Relaxed structures: amorphous Si59N36H5 at 2.569 g/cm³

A learned potential made each cell by melting and quenching, and DFT then relaxed it at 0 K.

A cell of the glass, at a fixed density (H5N37Si61), relaxed in r2SCAN+rVV10:
103
Lattice="11.3071 0 0 0 11.3071 0 0 0 11.3071" pbc="T T T"
N 2.752 11.135 0.191
N 2.77 6.56 0.325
Si 4.626 2.525 0.371
H 8.595 2.765 0.488
Si 9.206 4.096 0.495
N 1.413 1.927 0.698
N 10.927 4.122 0.714
Si 3.907 5.336 0.671
N 5.576 5.777 0.667
H 6.204 9.336 0.908
Si 1.223 7.113 0.988
N 6.148 3.079 1.186
Si 9.429 0.848 1.301
N 6.423 8.408 1.271
N 1.389 8.826 1.287
N 10.01 10.453 1.318
Si 2.419 0.794 1.562
Si 0.417 2.954 1.628
Si 6.521 4.705 1.646
N 8.269 5.031 1.578
N 9.375 7.662 1.59
N 3.882 1.688 1.79
H 3.499 4.914 2.122
N 7.991 0.885 2.265
N 10.55 1.828 2.252
Si 9.679 9.157 2.364
Si 6.868 2.197 2.628
Si 8.777 6.337 2.609
N 1.205 6.453 2.637
N 1.354 11.252 2.744
Si 1.376 9.516 2.928
N 1.334 3.631 3.014
Si 6.87 8.452 2.952
Si 2.198 5.127 3.215
N 8.242 9.512 3.22
Si 4.786 1.427 3.262
N 7.295 6.822 3.396
Si 0.001 0.879 3.503
N 11.065 8.774 3.633
Si 8.302 11.189 3.684
Si 6.249 5.365 3.808
N 9.953 5.971 3.875
Si 0.116 6.918 3.978
N 5.677 9.142 3.98
N 10 11.206 4.185
Si 1.293 2.597 4.513
Si 5.604 10.826 4.481
Si 7.524 3.499 4.594
Si 4.127 5.749 4.723
N 7.152 0.25 4.875
Si 2.792 9.408 4.942
Si 4.707 8.036 5.004
Si 3.534 2.216 5.131
Si 9.464 4.754 5.172
Si 10.25 9.718 5.182
Si 3.865 0.03 5.898
Si 11.185 3.396 6.183
Si 7.16 1.57 6.253
Si 1.279 6.706 6.312
H 5.674 1.568 6.388
Si 8.709 8.174 6.561
Si 6.249 7.473 6.813
Si 3.853 3.859 6.879
Si 1.593 8.961 6.854
Si 3.493 6.113 7.198
Si 11.167 10.467 7.211
Si 5.865 5.133 7.34
Si 9.379 6.031 7.255
Si 11.027 1.569 7.709
Si 0.242 5.107 7.735
Si 8.085 11.282 7.971
Si 3.658 0.317 8.23
N 2.942 3.272 8.327
Si 9.428 9.428 8.399
Si 1.951 1.816 8.51
Si 3.165 9.405 8.496
Si 7.102 2.772 8.592
N 6.853 4.584 8.747
Si 5.407 8.672 8.739
N 3.173 6.037 8.993
Si 9.107 1.577 9.289
Si 8.181 5.613 9.294
N 0.876 4.664 9.398
Si 2.661 4.463 9.532
Si 6.488 10.649 9.529
Si 5.338 1.37 9.649
N 2.503 8.72 9.986
N 9.395 4.769 10.208
Si 3.397 7.278 10.159
N 5.103 7.68 10.168
N 9.645 9.068 10.176
N 0.557 10.744 10.435
N 7.894 6.908 10.51
Si 1.539 0.897 10.62
Si 11.062 5.121 10.592
H 7.237 10.254 10.761
N 9.489 0.802 10.857
Si 10.252 10.517 10.908
N 3.592 3.939 11.04
Si 9.486 7.588 11.13
N 11.164 6.773 11.152
Si 1.817 9.751 11.156
Si 6.309 7.228 11.303

A cell of the glass, at a fixed density (H5N37Si60), relaxed in r2SCAN+rVV10:
102
Lattice="11.2595 0 0 0 11.2595 0 0 0 11.2595" pbc="T T T"
N 10.478 3.449 0.052
Si 8.959 4.35 0.247
N 4.174 10.233 0.321
N 6.429 0.884 0.624
N 7.591 3.52 0.904
Si 4.499 8.615 0.943
N 2.061 4.078 1.086
N 9.147 5.814 1.141
Si 6.129 4.473 1.169
Si 10.851 6.171 1.286
Si 5.368 10.99 1.346
Si 1.263 0.332 1.414
H 8.913 1.31 1.445
Si 0.438 3.416 1.361
Si 7.563 1.907 1.49
Si 7.872 6.929 1.451
N 5.951 9.393 1.612
Si 10.884 9.905 1.866
N 0.443 1.809 2.035
N 4.859 3.552 1.95
N 6.545 5.923 2.025
Si 3.277 4.296 2.358
N 11.069 4.659 2.353
Si 0.671 7.903 2.503
N 4.599 0.608 2.615
Si 2.959 8.527 2.721
Si 6.999 8.741 2.789
Si 5.228 2.213 3.04
Si 3.027 11.084 3.029
N 7.002 2.176 3.14
Si 5.98 6.804 3.437
Si 3.712 6.443 3.492
Si 10.983 1.591 3.659
Si 10.239 4.402 3.825
N 9.758 2.731 4.034
N 8.555 4.804 4.032
Si 10.096 10.723 3.984
Si 8.019 3.133 4.243
Si 7.803 10.354 4.19
N 2.514 0.223 4.555
N 4.642 2.715 4.566
Si 0.017 7.049 4.607
Si 3.08 3.527 4.655
Si 1.653 1.584 4.937
N 9.557 7.343 4.9
N 11.185 5.278 4.98
N 6.821 6.711 4.97
Si 8.371 6.059 5.149
Si 9.046 8.88 5.476
N 10.466 9.97 5.604
Si 3.398 5.735 5.7
Si 5.637 2.106 5.826
N 7.119 3.131 5.763
Si 6.381 11.184 5.877
Si 4.772 9.433 6.012
Si 6.315 7.72 6.338
Si 1.57 7.201 6.366
H 4.046 0.965 6.682
Si 0.061 5.552 6.727
N 8.502 5.48 6.805
H 10.231 1.014 6.869
N 4.47 1.804 7.108
Si 1.39 2.213 7.057
Si 7.576 4.066 7.188
Si 10.386 10.812 7.153
Si 5.205 5.968 7.344
N 1.739 8.523 7.429
Si 9.566 6.51 7.842
Si 8.237 8.573 7.751
N 8.889 10.229 7.789
Si 7.649 0.188 7.917
Si 3.444 8.886 7.947
N 6.155 4.652 7.976
Si 0.524 3.955 8.224
N 2.096 1.472 8.448
N 0.226 10.744 8.501
Si 3.737 1.951 8.658
Si 8.189 2.398 8.722
Si 3.734 6.758 8.848
Si 1.136 9.313 8.847
Si 2.617 4.689 9.116
N 3.946 3.553 9.165
N 2.75 9.837 9.236
Si 6.392 9.196 9.289
N 6.718 10.94 9.297
Si 0.822 0.839 9.491
Si 5.598 3.977 9.47
N 6.595 2.513 9.585
Si 10.479 2.636 9.734
H 8.098 6.74 9.836
N 4.317 0.937 9.893
N 0.289 8.371 10.045
H 8.605 4.66 10.089
Si 6.016 0.989 10.189
Si 0.305 6.551 10.228
Si 3.231 10.965 10.409
Si 7.984 8.017 10.646
N 1.674 0.369 10.948
N 5.618 5.051 10.871
Si 4.455 6.438 10.996
Si 2.265 5.45 11.222
Si 10.249 8.619 11.202

A cell of the glass, at a fixed density (H5N37Si61), relaxed in r2SCAN+rVV10:
103
Lattice="11.3071 0 0 0 11.3071 0 0 0 11.3071" pbc="T T T"
N 9.997 10.966 0.127
N 9.218 5.786 0.218
Si 6.236 3.533 0.298
Si 6.297 8.789 0.312
Si 8.333 11.097 0.549
Si 11.218 9.804 0.628
Si 4.031 1.502 0.658
N 10.29 8.336 0.88
Si 7.657 6.15 1.022
N 7.703 9.549 0.964
N 5.538 2.191 1.243
H 4.157 8.475 1.183
Si 10.159 4.779 1.377
N 4.945 9.092 1.394
N 10.999 1.843 1.454
Si 0.713 3.272 1.549
N 6.777 4.711 1.497
N 3.278 0.352 1.707
N 8.232 0.963 1.807
H 1.597 6.371 1.814
Si 8.831 8.615 1.866
N 9.094 3.611 2.073
N 0.614 10.276 2.164
Si 6.607 1.355 2.365
Si 9.551 1.98 2.35
N 8.13 7.142 2.371
Si 4.382 10.428 2.374
N 10.47 5.835 2.698
Si 1.986 11.167 2.742
Si 7.615 4.007 2.863
Si 0.722 6.454 3.022
N 5.779 11.266 2.996
N 9.379 9.449 3.222
Si 11.093 9.512 3.471
N 3.099 9.966 3.481
N 7.099 2.524 3.582
Si 9.103 6.324 3.606
Si 1.839 2.804 3.667
H 5.918 7.583 3.716
N 1.318 1.094 3.802
N 0.582 8.01 3.759
N 9.857 1.815 4.061
N 7.897 5.159 4.084
Si 3.966 2.81 4.46
H 3.387 7.083 4.725
N 6.219 7.445 4.676
Si 6.14 11.008 4.719
Si 11.193 0.941 4.797
Si 8.253 1.881 4.777
Si 8.989 10.178 4.771
N 7.839 0.195 4.898
N 10.732 10.572 4.89
Si 1.211 5.14 4.984
N 9.775 6.949 5.047
Si 6.714 5.85 5.172
Si 3.121 9.998 5.228
Si 0.175 7.291 5.332
Si 4.167 0.78 5.605
Si 6.556 8.869 5.602
Si 4.866 4.55 5.73
Si 3.12 6.078 5.808
N 8.282 9.031 5.869
Si 8.832 7.465 6.338
N 0.189 1.667 6.364
Si 0.558 3.425 6.559
N 7.588 6.29 6.607
Si 1.167 9.016 6.61
Si 8.12 2.929 6.883
Si 4.2 9.009 7.097
N 5.922 8.725 7.196
Si 2.592 7.448 7.655
Si 4.275 11.256 7.715
Si 4.819 3.572 7.824
N 9.713 7.425 7.779
Si 10.04 4.031 7.944
Si 7.889 5.167 7.902
Si 11.224 1.005 8.005
Si 6.455 1.936 8.143
Si 2.456 3.645 8.059
Si 11.011 6.335 8.174
N 5.903 0.287 8.297
Si 11.245 9.977 8.414
Si 6.75 8.584 8.7
Si 9.206 8.601 8.985
Si 1.732 1.851 9.323
Si 9.818 2.268 9.441
Si 6.579 6.452 9.633
Si 3.067 0.004 9.669
Si 5.049 4.747 9.86
N 0.048 6.734 9.862
Si 1.77 7.16 9.871
N 5.974 9.428 10.035
Si 5.928 11.152 9.958
Si 2.774 5.031 10.077
Si 7.584 2.175 10.174
Si 1.51 9.56 10.211
N 4.461 0.463 10.648
N 7.34 0.478 10.655
Si 9.996 7.244 10.844
H 0.901 0.518 10.947
Si 10.873 1.148 11.204
Si 2.342 3.054 11.263
N 6.725 7.122 11.292

A cell of the glass, at a fixed density (H5N37Si61), relaxed in r2SCAN+rVV10:
103
Lattice="11.3071 0 0 0 11.3071 0 0 0 11.3071" pbc="T T T"
Si 4.623 6.458 0.02
Si 7.015 6.812 0.076
N 3.262 9.515 0.148
Si 9.87 6.838 0.218
Si 9.048 0.1 0.307
Si 11.143 2.701 0.304
Si 6.611 9.117 0.344
Si 1.692 10.32 0.477
Si 2.261 2.188 0.684
Si 1.355 7.053 1.055
N 1.074 8.705 1.075
Si 9.51 9.193 1.136
Si 4.599 9.752 1.271
N 11.072 6.428 1.466
Si 5.416 0.626 1.651
Si 6.872 3.57 2.048
N 1.014 10.867 2.065
Si 3.363 6.917 2.216
Si 7.7 0.339 2.314
Si 7.624 5.746 2.3
Si 0.111 9.354 2.338
Si 10.467 3.382 2.398
Si 7.677 9.279 2.469
N 2.436 1.926 2.599
Si 10.616 5.62 2.904
N 5.316 3.614 2.967
Si 4.349 2.133 3.062
Si 8.523 2.372 3.221
N 3.4 5.555 3.306
N 6.245 6.248 3.255
Si 1.591 0.379 3.402
N 9.001 6.081 3.455
Si 4.372 8.814 3.459
Si 1.057 2.773 3.554
Si 5.025 5.123 3.792
Si 6.457 7.85 3.942
N 0.07 8.851 3.997
N 0.579 6.035 4.091
N 0.44 1.334 4.274
Si 2.125 5.322 4.49
N 2.14 10.673 4.711
N 1.852 3.639 4.766
Si 0.108 7.419 5.01
Si 8.58 6.261 5.167
Si 3.82 10.416 5.212
Si 4.346 1.425 5.268
Si 0.837 9.729 5.309
N 7.342 7.508 5.43
Si 8.353 2.955 5.49
N 5.027 5.15 5.531
N 7.934 4.719 5.827
Si 11.172 1.183 5.912
N 10.019 6.944 5.949
Si 2.476 2.735 6.138
N 1.255 8.222 6.087
N 11.007 10.743 6.141
Si 6.518 1.603 6.191
Si 3.489 5.428 6.339
N 9.659 2.042 6.366
Si 6.326 4.816 6.652
N 1.139 1.88 6.864
Si 7.373 8.315 6.997
N 8.234 9.849 7.04
N 3.087 3.972 7.227
N 3.532 6.861 7.276
Si 9.933 10.174 7.403
Si 1.946 7.479 7.505
Si 4.917 10.135 7.511
H 1.095 6.276 7.647
N 5.749 8.583 7.582
Si 9.924 7.208 7.689
Si 7.16 11.152 7.655
Si 8.98 1.534 7.944
Si 6.092 2.97 7.977
N 6.017 5.897 8.045
N 8.255 7.214 8.045
Si 4.93 7.185 8.213
N 10.581 8.763 8.169
N 10.043 0.227 8.482
H 10.534 6.132 8.482
Si 1.308 1.987 8.596
Si 3.886 3.3 8.649
N 3.027 1.787 8.817
H 0.965 3.38 9.025
N 1.955 8.39 8.974
N 3.937 10.335 8.975
Si 7.444 6.044 9.07
Si 7.93 3.703 9.4
Si 0.386 8.835 9.491
Si 11.215 0.485 9.737
Si 3.641 0.563 9.881
N 4.42 7.505 9.856
Si 3.402 8.916 9.856
Si 7.279 10.912 10.139
N 0.581 10.313 10.321
H 11.111 7.686 10.353
Si 5.697 1.153 10.734
Si 3.999 4.092 10.912
H 1.668 6.476 11.015
N 10.365 1.199 11.095
Si 6.282 3.341 11.087
Si 9.583 4.428 11.066
N 2.492 0.634 11.252

A cell of the glass, at a fixed density (H6N38Si62), relaxed in r2SCAN+rVV10:
106
Lattice="11.3792 0 0 0 11.3792 0 0 0 11.3792" pbc="T T T"
Si 4.153 3.316 0.314
N 8.418 6.656 0.29
Si 0.291 4.276 0.41
Si 7.145 0.743 0.54
Si 5.071 5.474 0.608
Si 8.777 8.356 0.589
N 10.48 8.756 0.773
Si 4.606 9.29 0.949
Si 2.31 10.201 0.988
N 8.545 3.95 1.367
Si 2.121 3.2 1.465
Si 5.04 1.529 1.648
H 10.921 0.231 1.67
Si 8.773 5.67 1.686
N 0.838 6.853 1.692
Si 2.714 0.961 2.021
Si 0.234 8.398 2.144
N 8.238 8.745 2.163
Si 11.062 5.605 2.265
H 7.274 8.49 2.366
N 1.5 9.569 2.439
Si 8.051 0.827 2.625
Si 7.917 3.071 2.765
H 7.773 5.941 2.757
Si 10.149 0.03 2.923
Si 4.682 5.301 3.059
Si 5.115 9.653 3.207
Si 5.67 3.195 3.377
Si 9.285 9.32 3.412
Si 2.543 4.089 3.606
N 10.697 8.311 3.617
Si 6.057 0.363 3.75
N 2.45 0.551 3.768
Si 2.192 10.181 3.987
H 10.89 0.576 4.091
N 3.733 9.416 4.303
Si 0.756 5.412 4.378
H 9.466 6.221 4.515
Si 6.368 6.258 4.692
Si 6.732 8.619 4.684
Si 11.188 2.965 4.775
Si 2.639 1.978 4.915
Si 8.866 3.238 4.866
N 8.316 9.364 4.856
Si 0.146 8.306 5.129
N 1.144 6.892 5.216
Si 8.479 5.533 5.392
N 1.22 9.694 5.36
Si 4.901 2.636 5.632
N 0.064 4.497 5.653
Si 4.142 8.796 5.87
N 5.832 9.083 6.079
Si 6.175 0.825 6.162
N 3.795 7.115 6.22
Si 9.11 9.679 6.391
Si 8.428 1.442 6.468
N 10.398 8.517 6.468
Si 0.78 2.002 6.613
N 9.58 11.375 6.636
Si 2.187 6.748 6.652
Si 5.275 6.294 6.754
Si 1.69 9.564 7.058
N 3.387 9.555 7.202
Si 0.398 4.723 7.331
Si 5.252 4.109 7.498
N 2.058 5.238 7.475
Si 11.015 0.312 7.63
N 1.351 7.943 7.638
Si 6.399 9.751 7.556
Si 8.909 5.756 7.687
N 8.064 9.366 7.71
N 5.754 11.37 7.66
N 10.676 5.965 7.9
Si 11.05 7.683 7.89
N 0.39 3.146 8.006
N 8.262 2.239 8.066
N 0.909 10.616 8.148
Si 7.654 3.858 8.385
Si 3.168 4.51 8.695
Si 3.904 9.115 8.847
N 8.227 6.862 8.873
N 5.676 8.98 8.894
Si 5.588 7.171 9.012
N 10.44 0.977 9.148
Si 8.628 8.54 9.14
Si 4.869 0.342 9.228
H 8.092 11.23 9.164
Si 8.729 1.143 9.348
N 10.395 8.547 9.277
Si 0.106 2.303 9.531
N 3.866 7.508 9.48
N 3.454 10.646 9.531
Si 1.76 11.069 9.632
Si 3.253 2.308 9.679
N 1.668 1.447 9.858
N 7.851 4.349 10.079
Si 7.443 6.072 10.313
Si 3.295 6.194 10.482
N 7.926 9.133 10.628
Si 0.064 8.653 10.694
N 10.62 3.278 10.757
Si 6.393 10.183 10.826
N 8.221 1.738 10.891
N 1.241 9.995 10.919
Si 8.823 3.346 11.147
Si 1.104 6.52 11.32

A cell of the glass, at a fixed density (H5N37Si61), relaxed in r2SCAN+rVV10:
103
Lattice="11.3071 0 0 0 11.3071 0 0 0 11.3071" pbc="T T T"
Si 3.534 0.696 0.171
N 6.384 7.633 0.175
N 9.013 8.34 0.306
Si 5.311 10.465 0.415
N 7.164 3.045 0.516
Si 7.613 4.692 0.86
Si 2.122 10.174 0.916
Si 2.058 3.107 1.082
Si 10.626 4.202 1.171
Si 1.705 6.004 1.185
Si 11.101 10.515 1.219
Si 7.336 11.145 1.27
N 3.268 1.913 1.428
N 0.392 2.832 1.641
N 2.664 4.601 1.738
N 9.036 4.501 1.808
N 0.145 5.581 1.843
Si 6.311 7.226 1.843
Si 8.603 9.165 1.772
N 6.47 5.49 1.91
Si 7.099 2.085 2.041
H 2.209 7.158 1.97
Si 0.014 1.27 2.337
Si 4.557 9.457 2.309
N 2.843 9.685 2.478
N 10.107 9.694 2.504
N 4.859 7.783 2.611
N 7.556 8.145 2.733
Si 4.13 2.139 2.87
N 5.665 2.9 2.868
H 4.363 0.656 3.235
N 8.376 2.353 3.235
Si 5.93 4.613 3.334
H 10.89 7.802 3.269
Si 8.741 4.074 3.416
Si 2.937 4.621 3.455
Si 0.049 5.619 3.591
Si 9.669 1.39 3.94
N 3.009 2.897 3.945
N 4.453 5.391 3.907
N 10.797 7.167 4.072
N 10.225 4.432 4.187
Si 4.509 7.156 4.191
Si 2.716 9.681 4.231
Si 10.079 10.278 4.165
N 7.384 4.664 4.333
N 1.621 5.308 4.291
Si 4.791 10.847 4.405
Si 7.465 8.286 4.48
Si 0.981 11.194 4.826
N 3.083 8.022 4.915
Si 1.851 2.094 5.001
N 6.008 7.47 5.062
Si 9.752 8.031 5.129
Si 10.441 3.18 5.358
Si 8.101 10.413 5.55
N 0.801 3.259 5.786
Si 1.655 4.834 5.982
Si 7.701 4.494 6.059
Si 5.145 1.071 6.178
H 2.654 1.887 6.361
N 9.136 3.543 6.455
N 3.285 4.48 6.513
H 6.537 3.758 6.621
Si 2.553 7.534 6.605
Si 6.137 6.844 6.702
N 7.714 6.034 6.836
Si 7.33 0.833 6.869
Si 3.795 2.881 6.895
N 1.166 6.275 6.864
N 9.812 7.98 6.881
Si 9.739 9.74 7.246
Si 0.543 10.885 7.16
Si 4.07 5.899 7.376
Si 8.873 2.401 7.773
Si 8.923 6.826 7.832
Si 4.345 11.06 7.979
Si 2.413 9.6 8.072
Si 0.487 5.796 8.453
Si 6.5 8.375 8.467
Si 6.58 10.629 8.472
Si 10.841 1.243 8.589
N 3.639 2.752 8.576
N 1.079 4.169 8.622
N 9.998 5.691 8.588
N 8.205 3.326 9.134
N 7.992 7.637 9.052
Si 2.706 3.967 9.404
Si 9.74 10.651 9.435
Si 4.547 1.57 9.5
Si 3.989 5.803 9.744
Si 0.378 3.119 9.831
Si 9.19 4.662 9.775
Si 7.087 2.376 10.19
Si 1.787 6.698 10.218
Si 7.766 0.153 10.306
Si 5.139 8.414 10.447
Si 2.702 8.776 10.354
N 1.877 3.118 10.709
Si 7.93 7.309 10.734
N 10.468 3.983 10.754
N 8.141 5.578 10.803
Si 10.562 8.914 10.845
